Relaxed structures from a DFT study of CF3COOH adsorbed on Si(100)-(2×1), with one OH and one H on each dimer, and every OH on the same side of the row

They can include metastable forms and reference structures, such as a clean host or a free molecule. Learned potentials proposed many of the starting structures, and made any amorphous part.

A slab (C2F3H25O6Si56), relaxed in r2SCAN+rVV10 with the first 32 atoms held:
92
Lattice="10.8715 0 0 0 10.8715 0 0 0 32" pbc="T T F"
H 0.806 0.806 5.006
H 6.239 0.804 5
H 1.912 1.912 5.006
H 7.35 1.914 5
H 3.524 3.524 5.006
H 8.957 3.522 5
H 4.63 4.63 5.006
H 10.068 4.632 5
H 0.804 6.239 5
H 6.242 6.242 5.006
H 7.348 7.348 5.006
H 1.914 7.35 5
H 3.522 8.957 5
H 8.959 8.959 5.006
H 4.632 10.068 5
H 10.066 10.066 5.006
Si 0 0 5.928
Si 5.436 0 5.928
Si 2.718 2.718 5.928
Si 8.154 2.718 5.928
Si 0 5.436 5.928
Si 5.436 5.436 5.928
Si 2.718 8.154 5.928
Si 8.154 8.154 5.928
Si 4.077 1.359 7.287
Si 9.513 1.359 7.287
Si 1.359 4.077 7.287
Si 6.795 4.077 7.287
Si 4.077 6.795 7.287
Si 9.513 6.795 7.287
Si 1.359 9.513 7.287
Si 6.795 9.513 7.287
Si 8.13 0.019 8.645
Si 5.453 2.688 8.642
Si 10.851 2.743 8.646
Si 8.188 5.416 8.642
Si 2.691 5.457 8.642
Si 0.013 8.127 8.644
Si 5.416 8.179 8.643
Si 2.74 10.863 8.646
Si 1.365 1.378 9.934
Si 4.061 4.061 9.914
Si 6.814 6.806 9.912
Si 9.501 9.503 9.928
Si 6.791 1.353 10.08
Si 9.522 4.082 10.087
Si 1.346 6.784 10.079
Si 4.083 9.526 10.074
Si 5.472 5.398 11.179
Si 0.019 10.851 11.217
Si 2.707 2.74 11.29
Si 8.149 8.153 11.279
Si 2.713 8.159 11.438
Si 5.438 0.001 11.497
Si 8.162 2.708 11.461
Si 0.007 5.429 11.513
Si 4.166 6.704 12.596
Si 9.599 1.27 12.676
Si 4.004 1.431 12.745
Si 6.732 4.133 12.705
Si 1.3 9.572 12.715
Si 1.415 4.017 12.828
Si 9.446 6.859 12.756
Si 6.853 9.447 12.784
Si 2.217 0.481 13.95
Si 4.945 3.228 13.943
Si 3.281 4.983 13.922
Si 7.637 5.923 13.932
Si 5.896 7.591 13.904
Si 10.379 8.665 13.939
Si 0.481 2.16 13.98
Si 8.675 10.389 13.957
H 2.583 0.094 15.345
H 5.322 2.892 15.349
H 7.919 5.539 15.343
H 10.786 8.331 15.336
O 5.2 7.78 15.425
O 10.839 2.397 15.535
O 3.066 5.66 15.467
O 8.24 10.853 15.491
H 3.748 6.333 15.647
H 10.645 3.323 15.755
O 10.64 5.129 15.82
H 8.831 0.619 15.907
H 5.744 8.172 16.115
H 1.88 6.026 16.408
C 0.028 5.839 16.769
O 1.186 6.331 17.087
F 9.084 7.29 17.204
C 9.777 6.272 17.744
F 8.933 5.256 17.94
F 10.245 6.668 18.925

A slab (C2F3H25O6Si56), relaxed in r2SCAN+rVV10 with the first 32 atoms held:
92
Lattice="10.8715 0 0 0 10.8715 0 0 0 32" pbc="T T F"
H 0.806 0.806 5.006
H 6.239 0.804 5
H 1.912 1.912 5.006
H 7.35 1.914 5
H 3.524 3.524 5.006
H 8.957 3.522 5
H 4.63 4.63 5.006
H 10.068 4.632 5
H 0.804 6.239 5
H 6.242 6.242 5.006
H 7.348 7.348 5.006
H 1.914 7.35 5
H 3.522 8.957 5
H 8.959 8.959 5.006
H 4.632 10.068 5
H 10.066 10.066 5.006
Si 0 0 5.928
Si 5.436 0 5.928
Si 2.718 2.718 5.928
Si 8.154 2.718 5.928
Si 0 5.436 5.928
Si 5.436 5.436 5.928
Si 2.718 8.154 5.928
Si 8.154 8.154 5.928
Si 4.077 1.359 7.287
Si 9.513 1.359 7.287
Si 1.359 4.077 7.287
Si 6.795 4.077 7.287
Si 4.077 6.795 7.287
Si 9.513 6.795 7.287
Si 1.359 9.513 7.287
Si 6.795 9.513 7.287
Si 8.127 0.022 8.642
Si 5.449 2.692 8.644
Si 10.851 2.744 8.643
Si 8.176 5.428 8.646
Si 2.694 5.455 8.645
Si 0.017 8.123 8.642
Si 5.415 8.179 8.646
Si 2.752 10.852 8.642
Si 1.378 1.37 9.913
Si 4.065 4.067 9.928
Si 6.801 6.814 9.934
Si 9.496 9.496 9.914
Si 6.782 1.349 10.079
Si 9.519 4.091 10.074
Si 1.355 6.789 10.08
Si 4.086 9.518 10.087
Si 5.455 5.415 11.216
Si 0.036 10.834 11.179
Si 2.713 2.717 11.279
Si 8.142 8.176 11.29
Si 8.149 2.723 11.438
Si 0.002 5.437 11.498
Si 2.726 8.143 11.461
Si 5.442 10.865 11.513
Si 9.601 1.269 12.596
Si 6.735 4.136 12.715
Si 4.163 6.706 12.675
Si 9.439 6.867 12.746
Si 1.296 9.569 12.705
Si 4.01 1.424 12.756
Si 1.416 4.012 12.785
Si 6.851 9.453 12.828
Si 2.201 0.487 13.932
Si 0.46 2.155 13.904
Si 4.943 3.23 13.939
Si 7.653 5.917 13.95
Si 10.38 8.664 13.943
Si 8.716 10.419 13.922
Si 3.239 4.954 13.957
Si 5.916 7.596 13.98
H 2.483 0.106 15.344
H 5.348 2.896 15.337
H 8.018 5.531 15.345
H 10.757 8.329 15.349
O 10.636 2.343 15.425
O 8.501 0.224 15.467
O 2.805 5.418 15.491
O 5.402 7.834 15.535
H 9.183 0.897 15.647
H 5.207 8.76 15.755
O 5.202 10.565 15.817
H 3.397 6.056 15.907
H 0.31 2.731 16.116
H 7.313 0.594 16.404
C 5.462 0.402 16.767
O 6.619 0.897 17.083
F 3.65 1.853 17.216
C 4.341 0.828 17.746
F 3.494 10.685 17.934
F 4.811 1.212 18.93

A slab (C2F3H25O6Si56), relaxed in r2SCAN+rVV10 with the first 32 atoms held:
92
Lattice="10.8715 0 0 0 10.8715 0 0 0 32" pbc="T T F"
H 0.806 0.806 5.006
H 6.239 0.804 5
H 1.912 1.912 5.006
H 7.35 1.914 5
H 3.524 3.524 5.006
H 8.957 3.522 5
H 4.63 4.63 5.006
H 10.068 4.632 5
H 0.804 6.239 5
H 6.242 6.242 5.006
H 7.348 7.348 5.006
H 1.914 7.35 5
H 3.522 8.957 5
H 8.959 8.959 5.006
H 4.632 10.068 5
H 10.066 10.066 5.006
Si 0 0 5.928
Si 5.436 0 5.928
Si 2.718 2.718 5.928
Si 8.154 2.718 5.928
Si 0 5.436 5.928
Si 5.436 5.436 5.928
Si 2.718 8.154 5.928
Si 8.154 8.154 5.928
Si 4.077 1.359 7.287
Si 9.513 1.359 7.287
Si 1.359 4.077 7.287
Si 6.795 4.077 7.287
Si 4.077 6.795 7.287
Si 9.513 6.795 7.287
Si 1.359 9.513 7.287
Si 6.795 9.513 7.287
Si 8.133 0.023 8.642
Si 5.456 2.707 8.645
Si 10.851 2.741 8.641
Si 8.173 5.41 8.642
Si 2.696 5.46 8.648
Si 0.031 8.133 8.644
Si 5.41 8.174 8.641
Si 2.732 10.845 8.644
Si 1.348 1.355 9.922
Si 4.081 4.09 9.936
Si 6.782 6.783 9.918
Si 9.526 9.521 9.916
Si 6.798 1.368 10.07
Si 9.522 4.083 10.076
Si 1.37 6.802 10.09
Si 4.056 9.491 10.076
Si 2.731 2.698 11.228
Si 8.187 8.119 11.199
Si -0.001 0.001 11.265
Si 5.423 5.455 11.282
Si 5.422 10.863 11.429
Si 8.17 2.722 11.469
Si 0.014 5.439 11.478
Si 2.718 8.143 11.524
Si 6.866 9.426 12.611
Si 4.008 1.391 12.709
Si 1.439 3.989 12.703
Si 6.754 4.153 12.712
Si 9.459 6.867 12.733
Si 9.571 1.301 12.755
Si 4.129 6.72 12.83
Si 1.282 9.586 12.755
Si 4.991 3.161 13.891
Si 7.668 5.941 13.942
Si 5.991 7.682 13.915
Si 10.332 8.694 13.937
Si 8.59 10.348 13.892
Si 2.215 0.505 13.956
Si 0.508 2.228 13.962
Si 3.255 4.814 13.957
O 2.412 7.856 15.202
H 5.328 2.814 15.309
H 8.024 5.588 15.35
H 2.6 0.153 15.356
H 10.58 8.412 15.374
O 7.918 10.594 15.411
O 0.039 2.682 15.489
O 5.684 8.274 15.471
O 2.792 4.921 15.568
H 6.26 9.008 15.733
H 0.578 3.367 15.902
H 8.47 0.168 16.061
H 3.487 4.72 16.202
C 2.603 7.434 16.316
F 0.499 6.314 16.444
H 4.462 7.824 16.41
O 3.733 7.437 16.984
C 1.448 6.885 17.186
F 0.89 7.915 17.85
F 1.863 5.994 18.092

A slab (C2F3H25O6Si56), relaxed in r2SCAN+rVV10 with the first 32 atoms held:
92
Lattice="10.8715 0 0 0 10.8715 0 0 0 32" pbc="T T F"
H 0.806 0.806 5.006
H 6.239 0.804 5
H 1.912 1.912 5.006
H 7.35 1.914 5
H 3.524 3.524 5.006
H 8.957 3.522 5
H 4.63 4.63 5.006
H 10.068 4.632 5
H 0.804 6.239 5
H 6.242 6.242 5.006
H 7.348 7.348 5.006
H 1.914 7.35 5
H 3.522 8.957 5
H 8.959 8.959 5.006
H 4.632 10.068 5
H 10.066 10.066 5.006
Si 0 0 5.928
Si 5.436 0 5.928
Si 2.718 2.718 5.928
Si 8.154 2.718 5.928
Si 0 5.436 5.928
Si 5.436 5.436 5.928
Si 2.718 8.154 5.928
Si 8.154 8.154 5.928
Si 4.077 1.359 7.287
Si 9.513 1.359 7.287
Si 1.359 4.077 7.287
Si 6.795 4.077 7.287
Si 4.077 6.795 7.287
Si 9.513 6.795 7.287
Si 1.359 9.513 7.287
Si 6.795 9.513 7.287
Si 8.127 0.022 8.642
Si 5.449 2.692 8.645
Si 10.852 2.744 8.643
Si 8.176 5.428 8.646
Si 2.694 5.455 8.645
Si 0.018 8.123 8.642
Si 5.415 8.18 8.646
Si 2.752 10.852 8.642
Si 1.378 1.371 9.913
Si 4.066 4.068 9.929
Si 6.801 6.814 9.934
Si 9.497 9.497 9.913
Si 6.782 1.35 10.078
Si 9.52 4.091 10.074
Si 1.356 6.789 10.08
Si 4.087 9.518 10.087
Si 5.454 5.418 11.218
Si 0.036 10.835 11.179
Si 2.714 2.717 11.28
Si 8.144 8.176 11.289
Si 8.149 2.724 11.438
Si 0.003 5.437 11.498
Si 2.727 8.143 11.461
Si 5.443 10.866 11.512
Si 9.602 1.27 12.597
Si 6.736 4.138 12.714
Si 4.164 6.709 12.68
Si 9.44 6.867 12.745
Si 1.296 9.569 12.703
Si 4.011 1.423 12.758
Si 1.417 4.011 12.785
Si 6.853 9.454 12.825
Si 2.202 0.486 13.932
Si 0.462 2.155 13.905
Si 4.945 3.232 13.938
Si 10.383 8.664 13.942
Si 8.719 10.419 13.921
Si 3.239 4.954 13.959
Si 7.653 5.919 13.95
Si 5.919 7.601 13.981
H 2.48 0.098 15.343
H 5.355 2.901 15.335
H 8.019 5.532 15.345
H 10.76 8.329 15.348
O 10.639 2.344 15.426
O 8.503 0.219 15.468
O 2.802 5.413 15.492
O 5.412 7.849 15.537
H 9.184 0.892 15.65
H 5.226 8.776 15.758
O 5.188 10.587 15.842
H 3.391 6.05 15.913
H 0.313 2.733 16.116
H 7.317 0.595 16.406
C 5.462 0.443 16.773
O 6.628 0.92 17.081
F 3.618 1.878 17.142
C 4.345 0.915 17.736
F 3.529 10.766 18.013
F 4.82 1.401 18.88

A slab (C2F3H25O6Si56), relaxed in r2SCAN+rVV10 with the first 32 atoms held:
92
Lattice="10.8715 0 0 0 10.8715 0 0 0 32" pbc="T T F"
H 0.806 0.806 5.006
H 6.239 0.804 5
H 1.912 1.912 5.006
H 7.35 1.914 5
H 3.524 3.524 5.006
H 8.957 3.522 5
H 4.63 4.63 5.006
H 10.068 4.632 5
H 0.804 6.239 5
H 6.242 6.242 5.006
H 7.348 7.348 5.006
H 1.914 7.35 5
H 3.522 8.957 5
H 8.959 8.959 5.006
H 4.632 10.068 5
H 10.066 10.066 5.006
Si 0 0 5.928
Si 5.436 0 5.928
Si 2.718 2.718 5.928
Si 8.154 2.718 5.928
Si 0 5.436 5.928
Si 5.436 5.436 5.928
Si 2.718 8.154 5.928
Si 8.154 8.154 5.928
Si 4.077 1.359 7.287
Si 9.513 1.359 7.287
Si 1.359 4.077 7.287
Si 6.795 4.077 7.287
Si 4.077 6.795 7.287
Si 9.513 6.795 7.287
Si 1.359 9.513 7.287
Si 6.795 9.513 7.287
Si 8.129 0.025 8.64
Si 5.457 2.695 8.646
Si 10.869 2.732 8.643
Si 8.154 5.424 8.635
Si 2.698 5.458 8.643
Si 0.024 8.134 8.643
Si 5.417 8.167 8.65
Si 2.737 10.856 8.65
Si 4.076 4.077 9.928
Si 9.509 9.516 9.914
Si 1.385 1.375 9.96
Si 9.505 4.079 10.022
Si 6.776 6.78 9.955
Si 6.792 1.355 10.08
Si 1.367 6.798 10.074
Si 4.076 9.508 10.071
Si 8.155 8.154 11.238
Si 0.011 10.86 11.236
Si 2.75 2.75 11.303
Si 5.425 5.391 11.291
Si 8.19 2.717 11.434
Si 10.829 5.441 11.412
Si 2.741 8.143 11.482
Si 5.426 10.863 11.474
Si 9.575 1.272 12.71
Si 1.324 4.014 12.682
Si 6.809 4.138 12.718
Si 9.461 6.876 12.704
Si 6.853 9.432 12.724
Si 1.304 9.579 12.718
Si 4.033 1.421 12.771
Si 4.156 6.707 12.765
Si 2.209 0.499 13.946
Si 0.474 2.196 13.944
Si 7.708 5.944 13.943
Si 10.375 8.665 13.923
Si 8.649 10.354 13.934
Si 2.69 5.335 14.02
Si 5.968 7.627 13.969
Si 5.514 2.725 14.065
H 6.426 1.8 14.796
O 1.711 6.307 14.926
O 3.331 4.196 15.056
H 2.526 0.091 15.346
H 8.139 5.589 15.324
H 2.089 7.096 15.325
H 10.697 8.335 15.342
C 4.636 3.847 15.422
O 10.816 2.545 15.482
O 5.477 8.014 15.517
O 8.15 10.706 15.484
O 5.445 4.975 15.62
H 8.675 0.484 15.962
H 0.559 3.026 16.044
H 5.991 8.702 15.953
H 5.066 5.536 16.314
F 3.68 2.059 16.676
C 4.482 3.13 16.772
F 5.662 2.724 17.252
F 3.94 3.962 17.689
